Relaxed structures from a DFT study of atomic H adsorbed on Co/Si-terminated CoSi(100) precovered with 3.8 CO per nm²

They can include metastable forms and reference structures, such as a clean host or a free molecule. Learned potentials proposed many of the starting structures, and made any amorphous part.

A slab (C6Co64HO6Si64), relaxed in rev-vdW-DF2 with the first 64 atoms held:
141
Lattice="12.4992 0 0 0 12.4992 0 0 0 22.5" pbc="T T F"
Co 0 2.219 6
Co 6.25 2.219 6
Co 3.125 5.344 6
Co 9.374 5.344 6
Co 0 8.469 6
Co 6.25 8.469 6
Co 3.125 11.594 6
Co 9.374 11.594 6
Si 0.983 0 6.055
Si 7.232 0 6.055
Si 4.107 3.125 6.055
Si 10.357 3.125 6.055
Si 0.983 6.25 6.055
Si 7.232 6.25 6.055
Si 4.107 9.374 6.055
Si 10.357 9.374 6.055
Si 4.687 0.58 6.874
Si 10.937 0.58 6.874
Co 2.468 1.562 6.929
Co 8.718 1.562 6.929
Si 1.562 3.704 6.874
Si 7.812 3.704 6.874
Co 5.593 4.687 6.929
Co 11.842 4.687 6.929
Si 4.687 6.829 6.874
Si 10.937 6.829 6.874
Co 2.468 7.812 6.929
Co 8.718 7.812 6.929
Si 1.562 9.954 6.874
Si 7.812 9.954 6.874
Co 5.593 10.937 6.929
Co 11.842 10.937 6.929
Co 4.687 2.468 8.21
Co 10.937 2.468 8.21
Co 1.562 5.593 8.21
Co 7.812 5.593 8.21
Co 4.687 8.718 8.21
Co 10.937 8.718 8.21
Co 1.562 11.842 8.21
Co 7.812 11.842 8.21
Si 0.58 1.562 8.264
Si 6.829 1.562 8.264
Si 3.704 4.687 8.264
Si 9.954 4.687 8.264
Si 0.58 7.812 8.264
Si 6.829 7.812 8.264
Si 3.704 10.937 8.264
Si 9.954 10.937 8.264
Co 5.344 0 9.139
Co 11.594 0 9.139
Si 3.125 0.983 9.084
Si 9.374 0.983 9.084
Co 2.219 3.125 9.139
Co 8.469 3.125 9.139
Si 0 4.107 9.084
Si 6.25 4.107 9.084
Co 5.344 6.25 9.139
Co 11.594 6.25 9.139
Si 3.125 7.232 9.084
Si 9.374 7.232 9.084
Co 2.219 9.374 9.139
Co 8.469 9.374 9.139
Si 0 10.357 9.084
Si 6.25 10.357 9.084
Co 0.009 2.226 10.419
Co 6.264 2.212 10.413
Co 3.138 5.347 10.43
Co 9.386 5.354 10.425
Co 0.015 8.473 10.42
Co 6.259 8.472 10.425
Co 3.139 11.585 10.415
Co 9.386 11.595 10.418
Si 0.99 -0.001 10.477
Si 7.235 0.006 10.491
Si 4.107 3.122 10.485
Si 10.359 3.142 10.491
Si 0.986 6.251 10.5
Si 7.234 6.251 10.499
Si 4.111 9.375 10.502
Si 10.363 9.381 10.491
Si 4.698 0.568 11.29
Si 10.943 0.571 11.285
Co 2.486 1.529 11.317
Co 8.707 1.569 11.339
Si 1.575 3.677 11.311
Si 7.822 3.694 11.302
Co 5.609 4.654 11.301
Si 4.698 6.809 11.304
Si 10.956 6.817 11.299
Si 1.579 9.943 11.296
Si 7.826 9.945 11.295
Co 5.587 10.946 11.349
Co 11.837 10.949 11.342
Co 11.837 4.688 11.367
Co 2.468 7.815 11.359
Co 8.709 7.819 11.353
Co 4.731 2.449 12.589
Co 10.967 2.442 12.588
Co 1.595 5.573 12.61
Co 7.857 5.571 12.622
Co 4.738 8.711 12.622
Co 10.982 8.699 12.599
Co 1.606 11.833 12.589
Co 7.858 11.819 12.602
Si 0.577 1.518 12.789
Si 6.844 1.506 12.87
Si 3.717 4.629 12.854
Si 9.979 4.611 12.886
Si 0.602 7.744 12.874
Si 6.853 7.751 12.885
Si 3.714 10.884 12.877
Si 9.976 10.873 12.872
Si 9.451 0.883 13.425
Si 6.311 4.035 13.43
Co 5.325 6.162 13.418
Si 9.454 7.139 13.436
Si 0.077 10.27 13.427
Si 6.325 10.275 13.435
Si 3.198 0.913 13.47
Co 2.197 3.013 13.475
Si 0.1 4.009 13.498
Si 3.22 7.137 13.47
Co 8.49 2.981 13.568
Co 11.607 6.131 13.57
Co 2.224 9.258 13.564
Co 8.492 9.251 13.571
Co 5.355 12.387 13.569
Co 11.619 12.377 13.555
H 2.506 1.884 14.675
C 5.499 0.06 15.309
C 11.748 0.052 15.297
C 8.561 3.118 15.316
C 11.741 6.293 15.315
C 2.336 9.386 15.312
C 8.585 9.372 15.319
O 11.846 0.188 16.439
O 5.602 0.199 16.45
O 8.618 3.225 16.464
O 11.838 6.43 16.457
O 2.417 9.498 16.458
O 8.655 9.474 16.467

A slab (C6Co64HO6Si64), relaxed in rev-vdW-DF2 with the first 64 atoms held:
141
Lattice="12.4992 0 0 0 12.4992 0 0 0 22.5" pbc="T T F"
Co 0 2.219 6
Co 6.25 2.219 6
Co 3.125 5.344 6
Co 9.374 5.344 6
Co 0 8.469 6
Co 6.25 8.469 6
Co 3.125 11.594 6
Co 9.374 11.594 6
Si 0.983 0 6.055
Si 7.232 0 6.055
Si 4.107 3.125 6.055
Si 10.357 3.125 6.055
Si 0.983 6.25 6.055
Si 7.232 6.25 6.055
Si 4.107 9.374 6.055
Si 10.357 9.374 6.055
Si 4.687 0.58 6.874
Si 10.937 0.58 6.874
Co 2.468 1.562 6.929
Co 8.718 1.562 6.929
Si 1.562 3.704 6.874
Si 7.812 3.704 6.874
Co 5.593 4.687 6.929
Co 11.842 4.687 6.929
Si 4.687 6.829 6.874
Si 10.937 6.829 6.874
Co 2.468 7.812 6.929
Co 8.718 7.812 6.929
Si 1.562 9.954 6.874
Si 7.812 9.954 6.874
Co 5.593 10.937 6.929
Co 11.842 10.937 6.929
Co 4.687 2.468 8.21
Co 10.937 2.468 8.21
Co 1.562 5.593 8.21
Co 7.812 5.593 8.21
Co 4.687 8.718 8.21
Co 10.937 8.718 8.21
Co 1.562 11.842 8.21
Co 7.812 11.842 8.21
Si 0.58 1.562 8.264
Si 6.829 1.562 8.264
Si 3.704 4.687 8.264
Si 9.954 4.687 8.264
Si 0.58 7.812 8.264
Si 6.829 7.812 8.264
Si 3.704 10.937 8.264
Si 9.954 10.937 8.264
Co 5.344 0 9.139
Co 11.594 0 9.139
Si 3.125 0.983 9.084
Si 9.374 0.983 9.084
Co 2.219 3.125 9.139
Co 8.469 3.125 9.139
Si 0 4.107 9.084
Si 6.25 4.107 9.084
Co 5.344 6.25 9.139
Co 11.594 6.25 9.139
Si 3.125 7.232 9.084
Si 9.374 7.232 9.084
Co 2.219 9.374 9.139
Co 8.469 9.374 9.139
Si 0 10.357 9.084
Si 6.25 10.357 9.084
Co 0.011 2.226 10.414
Co 6.259 2.21 10.418
Co 3.143 5.354 10.424
Co 9.384 5.35 10.425
Co 0.014 8.473 10.418
Co 6.261 8.471 10.424
Co 3.133 11.593 10.414
Co 9.385 11.597 10.419
Si 0.985 0.004 10.487
Si 7.233 0.007 10.493
Si 4.105 3.123 10.493
Si 10.36 3.133 10.495
Si 7.234 6.249 10.5
Si 0.988 6.258 10.49
Si 4.11 9.375 10.501
Si 10.362 9.379 10.491
Si 4.687 0.562 11.306
Si 10.951 0.571 11.29
Co 2.473 1.544 11.32
Co 8.711 1.568 11.342
Si 1.579 3.688 11.294
Si 7.819 3.69 11.303
Co 5.607 4.651 11.302
Si 4.7 6.805 11.308
Si 10.958 6.81 11.298
Si 1.577 9.941 11.293
Si 7.828 9.942 11.294
Co 5.585 10.941 11.347
Co 11.835 10.944 11.342
Co 11.834 4.683 11.358
Co 2.469 7.817 11.357
Co 8.712 7.815 11.352
Co 4.729 2.443 12.602
Co 10.986 2.435 12.6
Co 1.599 5.583 12.583
Co 7.857 5.566 12.623
Co 4.74 8.711 12.619
Co 10.984 8.685 12.6
Co 1.605 11.815 12.594
Co 7.857 11.817 12.6
Si 0.609 1.495 12.872
Si 6.844 1.502 12.877
Si 3.722 4.629 12.911
Si 9.978 4.604 12.882
Si 0.602 7.737 12.873
Si 6.857 7.75 12.886
Si 3.713 10.889 12.879
Si 9.975 10.867 12.865
Si 9.454 0.879 13.426
Si 6.304 4.039 13.437
Co 5.329 6.165 13.422
Si 9.457 7.128 13.435
Si 0.073 10.26 13.427
Si 6.332 10.265 13.433
Si 3.179 0.932 13.481
Co 2.223 3.011 13.465
Si 0.128 3.997 13.46
Si 3.224 7.133 13.469
Co 8.492 2.977 13.569
Co 11.622 6.1 13.573
Co 8.499 9.245 13.567
Co 2.225 9.255 13.56
Co 5.363 12.368 13.569
Co 11.614 12.368 13.561
H 2.326 3.41 14.905
C 5.471 0.025 15.314
C 11.742 0.032 15.305
C 8.579 3.127 15.316
C 11.744 6.251 15.318
C 2.336 9.379 15.309
C 8.599 9.385 15.313
O 11.832 0.154 16.449
O 5.553 0.141 16.459
O 8.649 3.244 16.462
O 11.837 6.375 16.462
O 2.415 9.486 16.456
O 8.677 9.502 16.459

A slab (C6Co64HO6Si64), relaxed in rev-vdW-DF2 with the first 64 atoms held:
141
Lattice="12.4992 0 0 0 12.4992 0 0 0 22.5" pbc="T T F"
Co 0 2.219 6
Co 6.25 2.219 6
Co 3.125 5.344 6
Co 9.374 5.344 6
Co 0 8.469 6
Co 6.25 8.469 6
Co 3.125 11.594 6
Co 9.374 11.594 6
Si 0.983 0 6.055
Si 7.232 0 6.055
Si 4.107 3.125 6.055
Si 10.357 3.125 6.055
Si 0.983 6.25 6.055
Si 7.232 6.25 6.055
Si 4.107 9.374 6.055
Si 10.357 9.374 6.055
Si 4.687 0.58 6.874
Si 10.937 0.58 6.874
Co 2.468 1.562 6.929
Co 8.718 1.562 6.929
Si 1.562 3.704 6.874
Si 7.812 3.704 6.874
Co 5.593 4.687 6.929
Co 11.842 4.687 6.929
Si 4.687 6.829 6.874
Si 10.937 6.829 6.874
Co 2.468 7.812 6.929
Co 8.718 7.812 6.929
Si 1.562 9.954 6.874
Si 7.812 9.954 6.874
Co 5.593 10.937 6.929
Co 11.842 10.937 6.929
Co 4.687 2.468 8.21
Co 10.937 2.468 8.21
Co 1.562 5.593 8.21
Co 7.812 5.593 8.21
Co 4.687 8.718 8.21
Co 10.937 8.718 8.21
Co 1.562 11.842 8.21
Co 7.812 11.842 8.21
Si 0.58 1.562 8.264
Si 6.829 1.562 8.264
Si 3.704 4.687 8.264
Si 9.954 4.687 8.264
Si 0.58 7.812 8.264
Si 6.829 7.812 8.264
Si 3.704 10.937 8.264
Si 9.954 10.937 8.264
Co 5.344 0 9.139
Co 11.594 0 9.139
Si 3.125 0.983 9.084
Si 9.374 0.983 9.084
Co 2.219 3.125 9.139
Co 8.469 3.125 9.139
Si 0 4.107 9.084
Si 6.25 4.107 9.084
Co 5.344 6.25 9.139
Co 11.594 6.25 9.139
Si 3.125 7.232 9.084
Si 9.374 7.232 9.084
Co 2.219 9.374 9.139
Co 8.469 9.374 9.139
Si 0 10.357 9.084
Si 6.25 10.357 9.084
Co 0.009 2.225 10.418
Co 6.261 2.227 10.416
Co 3.134 5.345 10.423
Co 9.39 5.337 10.416
Co 0.008 8.476 10.425
Co 6.265 8.478 10.427
Co 3.142 11.584 10.417
Co 9.383 11.594 10.422
Si 7.231 0.001 10.499
Si 4.108 3.129 10.489
Si 10.362 3.14 10.491
Si 0.982 6.248 10.5
Si 7.235 6.251 10.486
Si 4.114 9.383 10.495
Si 10.359 9.375 10.498
Si 0.991 12.496 10.479
Si 4.698 0.566 11.294
Si 10.944 0.571 11.287
Co 2.485 1.529 11.317
Co 8.703 1.568 11.341
Si 1.576 3.677 11.308
Si 7.827 3.695 11.292
Co 5.584 4.695 11.347
Si 4.701 6.819 11.293
Si 10.947 6.814 11.307
Co 2.454 7.816 11.343
Co 8.733 7.779 11.298
Si 1.58 9.943 11.296
Si 7.823 9.935 11.306
Co 11.836 10.945 11.349
Co 11.847 4.688 11.365
Co 5.593 10.943 11.366
Co 4.726 2.449 12.592
Co 10.966 2.447 12.587
Co 1.609 5.573 12.619
Co 7.861 5.571 12.595
Co 4.719 8.688 12.595
Co 10.977 8.702 12.621
Co 1.612 11.827 12.592
Co 7.863 11.837 12.621
Si 0.579 1.52 12.788
Si 6.838 1.502 12.868
Si 3.716 4.611 12.873
Si 9.977 4.627 12.885
Si 0.594 7.743 12.874
Si 6.851 7.76 12.863
Si 3.723 10.868 12.883
Si 9.981 10.88 12.889
Si 9.454 0.894 13.425
Si 6.326 4.009 13.426
Si 3.201 7.132 13.426
Si 9.431 7.171 13.437
Co 8.447 9.294 13.42
Si 0.082 10.268 13.431
Si 3.193 0.914 13.473
Co 2.193 3.011 13.474
Si 0.101 4.008 13.496
Si 6.343 10.265 13.477
Co 8.482 2.999 13.567
Co 5.366 6.119 13.56
Co 11.61 6.12 13.567
Co 2.235 9.238 13.573
Co 5.341 12.39 13.567
Co 11.628 12.381 13.554
H 2.495 1.888 14.676
C 5.457 0.031 15.312
C 11.726 0.038 15.299
C 8.59 3.132 15.314
C 5.464 6.272 15.306
C 11.704 6.264 15.315
C 2.339 9.366 15.322
O 11.803 0.168 16.444
O 5.54 0.153 16.458
O 8.666 3.234 16.462
O 5.532 6.393 16.452
O 11.774 6.383 16.461
O 2.413 9.466 16.469

A slab (C6Co64HO6Si64), relaxed in rev-vdW-DF2 with the first 64 atoms held:
141
Lattice="12.4992 0 0 0 12.4992 0 0 0 22.5" pbc="T T F"
Co 0 2.219 6
Co 6.25 2.219 6
Co 3.125 5.344 6
Co 9.374 5.344 6
Co 0 8.469 6
Co 6.25 8.469 6
Co 3.125 11.594 6
Co 9.374 11.594 6
Si 0.983 0 6.055
Si 7.232 0 6.055
Si 4.107 3.125 6.055
Si 10.357 3.125 6.055
Si 0.983 6.25 6.055
Si 7.232 6.25 6.055
Si 4.107 9.374 6.055
Si 10.357 9.374 6.055
Si 4.687 0.58 6.874
Si 10.937 0.58 6.874
Co 2.468 1.562 6.929
Co 8.718 1.562 6.929
Si 1.562 3.704 6.874
Si 7.812 3.704 6.874
Co 5.593 4.687 6.929
Co 11.842 4.687 6.929
Si 4.687 6.829 6.874
Si 10.937 6.829 6.874
Co 2.468 7.812 6.929
Co 8.718 7.812 6.929
Si 1.562 9.954 6.874
Si 7.812 9.954 6.874
Co 5.593 10.937 6.929
Co 11.842 10.937 6.929
Co 4.687 2.468 8.21
Co 10.937 2.468 8.21
Co 1.562 5.593 8.21
Co 7.812 5.593 8.21
Co 4.687 8.718 8.21
Co 10.937 8.718 8.21
Co 1.562 11.842 8.21
Co 7.812 11.842 8.21
Si 0.58 1.562 8.264
Si 6.829 1.562 8.264
Si 3.704 4.687 8.264
Si 9.954 4.687 8.264
Si 0.58 7.812 8.264
Si 6.829 7.812 8.264
Si 3.704 10.937 8.264
Si 9.954 10.937 8.264
Co 5.344 0 9.139
Co 11.594 0 9.139
Si 3.125 0.983 9.084
Si 9.374 0.983 9.084
Co 2.219 3.125 9.139
Co 8.469 3.125 9.139
Si 0 4.107 9.084
Si 6.25 4.107 9.084
Co 5.344 6.25 9.139
Co 11.594 6.25 9.139
Si 3.125 7.232 9.084
Si 9.374 7.232 9.084
Co 2.219 9.374 9.139
Co 8.469 9.374 9.139
Si 0 10.357 9.084
Si 6.25 10.357 9.084
Co 0.009 2.225 10.418
Co 6.261 2.227 10.416
Co 3.134 5.345 10.423
Co 9.39 5.337 10.416
Co 0.008 8.476 10.425
Co 6.266 8.477 10.427
Co 3.142 11.584 10.417
Co 9.383 11.594 10.422
Si 7.231 0.002 10.5
Si 4.108 3.129 10.49
Si 10.362 3.139 10.491
Si 0.982 6.248 10.5
Si 7.235 6.251 10.486
Si 4.114 9.383 10.495
Si 10.359 9.375 10.498
Si 0.991 12.497 10.479
Si 4.698 0.566 11.294
Si 10.944 0.57 11.288
Co 2.484 1.529 11.317
Co 8.702 1.569 11.341
Si 1.576 3.677 11.308
Si 7.826 3.695 11.292
Co 5.584 4.695 11.347
Si 4.701 6.818 11.294
Si 10.947 6.814 11.307
Co 2.454 7.816 11.344
Co 8.733 7.779 11.298
Si 1.58 9.943 11.296
Si 7.823 9.935 11.306
Co 11.836 10.945 11.348
Co 11.847 4.688 11.364
Co 5.593 10.942 11.365
Co 4.726 2.449 12.592
Co 10.966 2.447 12.587
Co 1.609 5.573 12.619
Co 7.861 5.571 12.594
Co 4.719 8.688 12.595
Co 10.977 8.702 12.622
Co 1.612 11.827 12.591
Co 7.863 11.837 12.621
Si 0.579 1.519 12.79
Si 6.838 1.501 12.87
Si 3.716 4.612 12.873
Si 9.977 4.628 12.881
Si 0.595 7.742 12.877
Si 6.851 7.76 12.863
Si 3.723 10.869 12.88
Si 9.98 10.88 12.888
Si 9.454 0.895 13.427
Si 6.327 4.008 13.425
Si 3.201 7.133 13.429
Si 9.43 7.171 13.437
Co 8.447 9.294 13.42
Si 0.083 10.267 13.43
Si 3.192 0.914 13.473
Co 2.194 3.011 13.475
Si 0.101 4.007 13.496
Si 6.343 10.264 13.476
Co 8.484 3.001 13.566
Co 5.367 6.118 13.561
Co 11.609 6.118 13.567
Co 2.236 9.241 13.573
Co 5.34 12.389 13.567
Co 11.627 12.379 13.555
H 2.494 1.888 14.675
C 5.453 0.023 15.313
C 11.72 0.022 15.301
C 8.601 3.155 15.311
C 5.471 6.265 15.307
C 11.692 6.251 15.316
C 2.35 9.393 15.318
O 11.791 0.137 16.448
O 5.532 0.138 16.46
O 8.687 3.277 16.456
O 5.546 6.38 16.453
O 11.753 6.36 16.464
O 2.434 9.515 16.463
